Relaxed structures from a DFT study of Si on Ga's site at the As core of the 90° Shockley partial in GaAs (F-43m)

They can include metastable forms and reference structures, such as a clean host or a free molecule. Learned potentials proposed many of the starting structures, and made any amorphous part.

The defect in the dipole's cell (As288Ga287Si, charge -1), relaxed in r2SCAN:
576
Lattice="19.6274 -19.6999 0.0151 21.968 19.6999 -0.0305 0 0 16.0337" pbc="T T T"
As 20.433 -16.826 0.013
Ga 22.723 -15.996 0.012
As 15.679 -13.534 0.01
As 22.625 -13.538 0.009
Ga 17.999 -12.712 0.012
As 10.978 -10.261 0.019
As 17.968 -10.251 0.009
As 24.883 -10.231 0.002
Ga 20.288 -9.436 0.008
As 20.322 -6.977 0.008
As 27.213 -6.977 0.003
Ga 22.639 -6.154 0.006
Ga 29.519 -6.169 0.026
Ga 8.595 -6.118 0.016
Ga 15.701 -6.141 0.001
As 36.214 -3.782 -0.009
As 8.502 -3.661 0.017
As 22.758 -3.695 0.005
As 29.599 -3.715 0.024
Ga 3.811 -2.867 0.016
Ga 18.188 -2.869 0.002
Ga 25.078 -2.868 -0.001
As 18.529 -0.425 0.002
Ga 1.114 0.415 0.029
As 35.428 2.838 0.011
As 21.14 2.869 -0.003
As 14.358 3.001 -0.009
Ga 23.474 3.703 -0.007
Ga 37.744 3.705 -0.009
Ga 16.639 3.753 0.001
As 30.617 6.039 0.002
As 16.709 6.188 0.006
As 23.583 6.159 -0.003
Ga 32.937 6.945 -0.002
Ga 19.003 6.992 -0.002
Ga 25.916 6.969 -0.002
As 12.131 9.417 -0.012
As 19.022 9.439 0.003
As 25.949 9.432 -0.004
Ga 14.426 10.22 0.025
Ga 21.32 10.263 -0.005
Ga 28.276 10.254 0.006
As 21.281 12.717 -0.006
As 28.247 12.72 -0.008
Ga 16.681 13.477 -0.008
Ga 23.583 13.542 -0.012
As 23.475 15.997 -0.019
Ga 18.836 16.808 -0.018
As 3.453 -0.416 0.082
Ga 7.909 0.398 0.059
Ga 30.586 3.517 0.081
As 14.397 12.658 0.065
Ga 31.891 -2.849 0.254
Ga 13.884 0.619 0.27
As 32.522 -0.475 0.655
Ga 11.641 0.61 1.304
As 34.716 -0.63 1.812
Ga 12.177 -6.052 1.943
As 12.239 -3.569 1.852
Ga 24.307 0.422 1.945
As 10.969 2.932 1.896
Ga 8.704 7.014 1.946
As 16.978 -16.82 2.012
Ga 19.282 -15.989 2.017
As 19.169 -13.535 2.013
As 26.046 -13.505 1.99
Ga 14.468 -12.749 2.016
Ga 21.475 -12.716 2.011
As 14.465 -10.265 2.009
As 21.439 -10.261 2.009
As 28.307 -10.255 1.991
Ga 30.615 -9.5 2.003
Ga 9.816 -9.395 2.026
Ga 16.799 -9.435 2.015
Ga 23.741 -9.433 2.009
As 30.609 -7.075 2.011
As 16.838 -6.966 2.02
As 23.769 -6.982 2.008
As 9.827 -6.901 2.015
Ga 19.175 -6.154 2.014
Ga 26.075 -6.172 2.003
As 5.026 -3.672 2.027
As 19.301 -3.693 2.02
As 26.166 -3.719 2.002
Ga 35.105 -3.039 2.031
Ga 21.638 -2.86 2.005
Ga 28.47 -2.926 2.01
Ga 14.681 -2.809 1.98
As 28.804 -0.478 1.964
As 21.955 -0.411 1.992
Ga 17.495 0.411 2.031
Ga 39.264 0.424 1.968
As 4.239 2.871 2.001
As 17.714 2.869 2.004
As 24.63 2.869 1.99
Ga 34.129 3.563 2.015
Ga 20.017 3.698 2.003
Ga 27.006 3.663 2.004
Ga 6.492 3.754 1.962
Ga 13.211 3.822 1.97
As 27.091 6.132 1.996
As 34.1 6.068 1.997
As 13.269 6.241 2.002
As 20.127 6.154 2.002
Ga 29.451 6.911 2.016
Ga 15.573 6.989 2.01
Ga 22.436 6.985 2.001
As 15.578 9.425 2.024
As 22.472 9.443 2.001
As 29.468 9.41 2.001
Ga 17.868 10.244 2.007
Ga 24.787 10.269 1.998
As 17.828 12.69 2.007
As 24.761 12.73 1.995
Ga 20.112 13.526 1.997
Ga 27.08 13.567 1.999
As 19.999 15.979 1.984
Ga 22.28 16.816 1.981
As 21.955 19.272 1.985
Ga 32.891 -6.28 2.115
Ga 7.346 -2.792 2.064
As 15.206 -0.399 2.06
Ga 4.652 0.423 2.068
As 31.706 2.722 2.143
As 32.847 -3.858 2.232
As 7.034 -0.339 2.204
Ga 31.108 0.284 2.446
As 11.753 -0.361 3.633
Ga 11.191 -2.751 3.913
As 38.085 -0.429 3.926
Ga 27.651 0.393 3.906
Ga 35.699 0.401 3.892
Ga 9.858 3.803 3.926
As 9.846 6.234 3.943
As 20.439 -16.826 4.019
Ga 22.73 -15.997 4.022
As 15.676 -13.546 4.015
As 22.618 -13.546 4.015
Ga 17.997 -12.721 4.015
Ga 24.909 -12.722 4.009
As 10.98 -10.264 4.025
As 17.97 -10.261 4.014
As 24.865 -10.276 4.01
Ga 27.16 -9.476 4
Ga 13.303 -9.39 4.005
Ga 20.289 -9.442 4.012
As 20.326 -6.985 4.012
As 27.158 -7.044 4.008
As 13.322 -6.9 3.983
Ga 29.468 -6.327 4.013
Ga 22.64 -6.154 4.009
Ga 15.678 -6.11 4.022
Ga 8.673 -6.004 4.025
As 29.456 -3.916 4.004
As 36.242 -3.779 4.043
As 22.757 -3.699 4.006
As 15.773 -3.643 4.032
As 8.7 -3.496 4.031
Ga 3.783 -2.878 4.018
Ga 25.073 -2.876 4
Ga 18.155 -2.85 4.02
As 3.443 -0.423 4.017
As 25.342 -0.423 3.978
Ga 1.123 0.418 3.996
Ga 14.051 0.396 4.047
Ga 20.855 0.421 4.025
As 28.147 2.822 4.027
As 35.414 2.849 3.995
As 14.283 2.871 3.958
As 21.148 2.871 4.004
As 7.575 2.998 3.99
Ga 16.578 3.685 4.002
Ga 23.481 3.703 3.996
Ga 37.747 3.693 3.979
As 16.679 6.14 4.011
As 23.596 6.164 3.998
Ga 32.939 6.941 4.006
Ga 12.136 7.02 4.004
Ga 18.979 6.962 4.006
Ga 25.929 6.986 3.997
As 12.129 9.446 4.011
As 19.009 9.414 4.007
As 25.97 9.455 3.997
Ga 14.438 10.198 4.039
Ga 21.307 10.25 4.004
Ga 28.305 10.291 3.998
As 21.27 12.706 4
As 28.308 12.778 3.993
Ga 16.689 13.476 4.026
Ga 23.571 13.531 3.996
As 23.455 15.985 3.986
Ga 18.851 16.819 3.986
As 18.51 -0.406 4.077
Ga 30.572 3.598 4.113
As 30.597 6.089 4.062
As 14.421 12.624 4.077
Ga 31.671 -3.044 4.244
Ga 8.073 0.609 4.29
As 31.138 -0.65 4.793
Ga 10.31 0.601 5.328
As 28.833 -0.627 5.78
As 34.782 -0.482 5.941
Ga 39.254 0.415 5.934
As 10.94 2.924 5.907
As 16.959 -16.828 6.017
Ga 19.27 -16 6.021
As 19.16 -13.543 6.023
As 26.044 -13.504 6.027
Ga 14.506 -12.706 6.019
Ga 21.468 -12.725 6.021
As 21.43 -10.269 6.02
As 28.308 -10.26 6.004
As 14.484 -10.237 6.006
Ga 30.61 -9.481 6.032
Ga 9.818 -9.394 6.028
Ga 16.815 -9.426 6.016
Ga 23.732 -9.445 6.012
As 30.603 -7.054 6.041
As 16.852 -6.966 6.011
As 23.753 -6.996 6.016
As 9.827 -6.902 6.028
Ga 19.185 -6.153 6.015
Ga 26.058 -6.204 6.014
Ga 12.174 -6.053 6.008
As 26.121 -3.759 6.015
As 5.001 -3.702 6.012
As 19.311 -3.698 6.01
As 12.227 -3.565 6.006
Ga 28.421 -3.031 5.991
Ga 21.647 -2.866 6.011
Ga 35.077 -2.945 6.022
Ga 7.306 -2.812 6.013
As 21.971 -0.418 6.016
Ga 24.285 0.437 5.991
As 4.235 2.875 6.014
As 17.692 2.866 6.014
As 24.613 2.881 6.007
Ga 13.23 3.715 5.972
Ga 20.01 3.687 6.007
Ga 26.971 3.697 5.997
Ga 34.235 3.681 6.034
Ga 6.498 3.755 6.02
As 20.122 6.147 6.01
As 34.154 6.148 6.009
As 13.256 6.164 5.993
As 27.076 6.159 6.009
Ga 8.709 7.003 5.965
Ga 15.554 6.959 6.019
Ga 22.434 6.974 6.003
Ga 29.42 6.974 6.033
As 15.574 9.4 6.039
As 22.469 9.432 6.005
As 29.456 9.451 6.015
Ga 17.869 10.218 6.015
Ga 24.784 10.255 6.002
As 17.841 12.662 6.016
As 24.752 12.714 5.997
Ga 20.117 13.527 6.004
Ga 27.068 13.544 5.991
As 20.01 15.984 5.993
Ga 22.29 16.824 5.992
As 21.981 19.284 5.971
Ga 32.901 -6.293 6.094
Ga 14.637 -2.78 6.059
As 6.752 -0.402 6.093
Ga 4.473 0.412 6.053
Ga 17.317 0.421 6.075
As 31.908 2.819 6.136
As 32.867 -3.864 6.173
As 14.925 -0.33 6.2
Ga 32.548 0.432 6.458
As 10.199 -0.386 7.637
Ga 10.813 -2.774 7.913
As 25.47 -0.42 7.934
Ga 27.85 0.418 7.886
Ga 35.923 0.381 7.904
Ga 9.872 3.772 7.927
As 20.434 -16.827 8.026
Ga 22.724 -15.997 8.027
As 15.679 -13.536 8.027
As 22.624 -13.54 8.025
Ga 18 -12.713 8.029
Ga 24.906 -12.679 8.018
As 10.981 -10.255 8.036
As 17.968 -10.252 8.026
As 24.879 -10.235 8.018
Ga 13.313 -9.417 8.014
Ga 20.288 -9.436 8.024
Ga 27.183 -9.435 8.008
As 20.322 -6.977 8.025
As 27.202 -6.988 8.02
As 13.354 -6.943 7.991
Ga 22.639 -6.153 8.022
Ga 29.508 -6.199 8.038
Ga 8.595 -6.114 8.032
Ga 15.702 -6.14 8.018
As 36.23 -3.794 8.008
As 8.502 -3.658 8.034
As 15.829 -3.684 8.014
As 22.757 -3.694 8.02
As 29.561 -3.744 8.034
Ga 3.813 -2.869 8.031
Ga 18.188 -2.868 8.02
Ga 25.076 -2.864 8.012
As 18.529 -0.424 8.02
As 38.227 -0.439 7.972
Ga 1.119 0.414 8.037
Ga 20.849 0.421 8.005
As 35.446 2.821 8.02
As 7.629 2.879 8
As 21.139 2.87 8.015
As 28.175 2.856 7.975
As 14.358 3.002 8.01
Ga 23.472 3.705 8.012
Ga 37.756 3.704 8.006
Ga 16.639 3.753 8.02
As 30.598 6.11 8.029
As 9.84 6.206 7.964
As 16.709 6.188 8.025
As 23.581 6.161 8.014
Ga 12.138 6.983 7.995
Ga 19.004 6.99 8.017
Ga 25.912 6.974 8.016
Ga 32.939 6.953 8.015
As 12.132 9.414 8.008
As 19.024 9.436 8.023
As 25.947 9.436 8.013
Ga 14.43 10.204 8.045
Ga 21.321 10.262 8.011
Ga 28.271 10.265 8.019
As 21.283 12.715 8.008
As 28.246 12.728 8.007
Ga 16.687 13.466 8.012
Ga 23.585 13.54 8.005
As 23.478 15.995 7.996
Ga 18.851 16.798 7.999
As 3.457 -0.417 8.095
Ga 7.909 0.397 8.075
Ga 30.582 3.624 8.078
As 14.405 12.64 8.087
Ga 31.873 -3.013 8.227
Ga 13.885 0.62 8.289
As 32.432 -0.626 8.725
Ga 11.641 0.61 9.322
As 34.723 -0.601 9.795
As 12.24 -3.566 9.869
As 28.736 -0.473 9.937
As 10.968 2.932 9.914
As 16.988 -16.82 10.028
Ga 19.289 -15.988 10.032
As 19.172 -13.534 10.03
As 26.046 -13.505 10.007
Ga 14.469 -12.75 10.033
Ga 21.476 -12.716 10.028
As 14.466 -10.265 10.025
As 21.44 -10.26 10.025
As 28.306 -10.255 10.008
Ga 30.614 -9.5 10.023
Ga 9.818 -9.387 10.042
Ga 16.8 -9.435 10.032
Ga 23.741 -9.433 10.026
As 30.604 -7.073 10.033
As 16.839 -6.966 10.037
As 23.767 -6.981 10.024
As 9.829 -6.895 10.031
Ga 19.176 -6.153 10.031
Ga 26.072 -6.172 10.021
Ga 12.178 -6.048 9.96
As 5.026 -3.671 10.045
As 19.303 -3.693 10.036
As 26.16 -3.718 10.017
Ga 35.111 -3.02 10.025
Ga 21.641 -2.859 10.023
Ga 28.463 -2.928 10.03
Ga 14.682 -2.808 9.997
As 21.965 -0.411 10.006
Ga 24.32 0.425 9.958
Ga 39.293 0.428 9.983
As 4.238 2.871 10.017
As 17.715 2.869 10.023
As 24.636 2.872 10.005
Ga 34.143 3.546 10.025
Ga 20.018 3.697 10.023
Ga 27.014 3.663 10.017
Ga 6.492 3.754 9.979
Ga 13.21 3.822 9.988
As 27.089 6.137 10.013
As 34.102 6.06 10.009
As 13.269 6.241 10.021
As 20.128 6.153 10.022
Ga 8.704 7.013 9.964
Ga 15.573 6.988 10.031
Ga 22.437 6.985 10.02
Ga 29.434 6.954 10.037
As 15.579 9.424 10.048
As 22.473 9.443 10.019
As 29.461 9.439 10.021
Ga 17.869 10.242 10.028
Ga 24.788 10.269 10.017
As 17.831 12.689 10.028
As 24.762 12.73 10.013
Ga 20.118 13.52 10.014
Ga 27.08 13.567 10.018
As 20.009 15.97 10.001
Ga 22.287 16.813 9.998
As 21.975 19.271 9.998
Ga 32.893 -6.303 10.132
Ga 7.346 -2.792 10.082
As 15.207 -0.398 10.078
Ga 4.652 0.422 10.084
Ga 17.497 0.411 10.05
As 31.689 2.769 10.113
As 32.865 -3.876 10.244
As 7.035 -0.338 10.221
Ga 30.981 0.395 10.392
As 11.753 -0.361 11.651
Ga 11.19 -2.75 11.931
As 38.137 -0.442 11.936
Ga 35.761 0.379 11.945
Ga 9.857 3.804 11.943
As 20.44 -16.825 12.037
Ga 22.731 -15.995 12.04
As 15.678 -13.546 12.031
As 22.62 -13.544 12.033
Ga 17.999 -12.72 12.032
Ga 24.911 -12.719 12.026
As 10.983 -10.259 12.039
As 17.972 -10.26 12.031
As 24.868 -10.272 12.027
Ga 27.164 -9.468 12.017
Ga 13.305 -9.386 12.02
Ga 20.291 -9.441 12.03
As 20.328 -6.983 12.029
As 27.162 -7.034 12.025
As 13.323 -6.897 11.999
Ga 29.469 -6.301 12.034
Ga 22.642 -6.153 12.027
Ga 15.68 -6.108 12.038
Ga 8.673 -6.003 12.044
As 29.465 -3.883 12.03
As 22.761 -3.698 12.024
As 15.776 -3.642 12.048
As 8.7 -3.495 12.049
Ga 3.785 -2.879 12.037
Ga 25.078 -2.873 12.023
Ga 18.158 -2.849 12.037
As 3.447 -0.423 12.036
As 25.351 -0.421 11.995
Ga 1.129 0.419 12.016
Ga 20.866 0.419 12.043
Ga 27.665 0.391 11.953
As 28.164 2.827 12.038
As 35.422 2.832 12.012
As 14.283 2.871 11.975
As 21.153 2.87 12.022
As 7.574 2.999 12.008
Ga 16.578 3.684 12.021
Ga 23.487 3.699 12.014
Ga 37.751 3.692 11.993
As 16.68 6.139 12.031
As 9.847 6.236 11.961
As 23.598 6.162 12.018
Ga 32.944 6.948 12.015
Ga 12.136 7.023 12.022
Ga 18.98 6.962 12.024
Ga 25.93 6.983 12.017
As 19.01 9.414 12.027
As 12.128 9.451 12.03
As 25.971 9.454 12.017
Ga 21.308 10.249 12.023
Ga 28.303 10.295 12.025
As 21.272 12.704 12.02
As 28.307 12.782 12.016
Ga 16.686 13.492 12.038
Ga 23.573 13.531 12.015
As 23.456 15.985 12.007
Ga 18.866 16.81 12.004
As 36.24 -3.757 12.051
As 18.517 -0.406 12.095
Ga 14.051 0.396 12.065
Ga 30.588 3.645 12.112
As 30.595 6.12 12.062
Ga 14.437 10.208 12.061
As 14.418 12.638 12.106
Ga 31.693 -3.021 12.235
Ga 8.071 0.61 12.308
As 31.13 -0.605 12.663
Si 32.905 0.799 13.069
Ga 10.309 0.601 13.346
As 28.834 -0.607 13.852
As 10.94 2.925 13.924
As 16.958 -16.825 14.037
Ga 19.269 -15.999 14.04
As 19.161 -13.542 14.04
As 26.045 -13.502 14.044
Ga 14.513 -12.7 14.034
Ga 21.469 -12.724 14.039
As 21.432 -10.268 14.037
As 28.31 -10.254 14.021
As 14.486 -10.232 14.021
Ga 30.609 -9.469 14.049
Ga 9.818 -9.398 14.045
Ga 16.817 -9.423 14.033
Ga 23.733 -9.443 14.03
As 16.854 -6.963 14.028
As 23.756 -6.994 14.034
As 9.827 -6.905 14.045
Ga 19.187 -6.152 14.032
Ga 26.061 -6.199 14.034
Ga 12.174 -6.054 14.025
As 26.13 -3.757 14.035
As 5 -3.702 14.033
As 19.314 -3.697 14.028
As 12.227 -3.566 14.023
Ga 28.427 -3.004 14.032
Ga 21.65 -2.865 14.029
Ga 35.049 -2.947 14.028
Ga 7.306 -2.812 14.031
As 34.754 -0.464 13.994
As 21.982 -0.419 14.036
Ga 24.302 0.432 14.017
Ga 39.266 0.42 13.96
As 4.234 2.877 14.032
As 17.693 2.865 14.03
As 24.621 2.878 14.025
Ga 13.23 3.716 13.988
Ga 20.012 3.686 14.022
Ga 26.983 3.687 14.012
Ga 34.238 3.705 14.042
Ga 6.498 3.757 14.037
As 20.123 6.146 14.027
As 13.256 6.166 14.009
As 27.081 6.151 14.027
As 34.159 6.164 14.024
Ga 8.709 7.008 13.982
Ga 15.553 6.963 14.036
Ga 22.435 6.973 14.021
As 22.469 9.432 14.024
As 29.459 9.438 14.037
Ga 17.866 10.226 14.03
Ga 24.785 10.254 14.021
As 17.836 12.672 14.03
As 24.752 12.713 14.017
Ga 20.116 13.527 14.024
Ga 27.067 13.544 14.013
As 20.008 15.983 14.017
Ga 22.289 16.824 14.012
As 21.987 19.285 13.992
As 30.601 -7.039 14.058
Ga 32.887 -6.247 14.114
Ga 14.638 -2.781 14.075
As 6.751 -0.402 14.112
Ga 4.471 0.413 14.074
Ga 17.32 0.419 14.09
As 31.926 2.775 14.065
Ga 29.429 6.956 14.059
As 15.572 9.405 14.058
As 32.828 -3.815 14.215
As 14.926 -0.331 14.216
As 10.198 -0.388 15.654
Ga 10.813 -2.775 15.93
Ga 27.862 0.399 15.947
Ga 9.872 3.773 15.944
Ga 24.907 -12.675 16.035
Ga 13.312 -9.421 16.031
Ga 27.187 -9.425 16.025
As 13.352 -6.946 16.007
As 15.828 -3.685 16.03
As 25.473 -0.426 15.975
As 38.204 -0.43 15.978
Ga 20.849 0.42 16.019
Ga 35.891 0.402 15.974
As 28.166 2.834 16.004
As 7.63 2.879 16.017
As 9.841 6.208 15.98
Ga 12.138 6.986 16.01
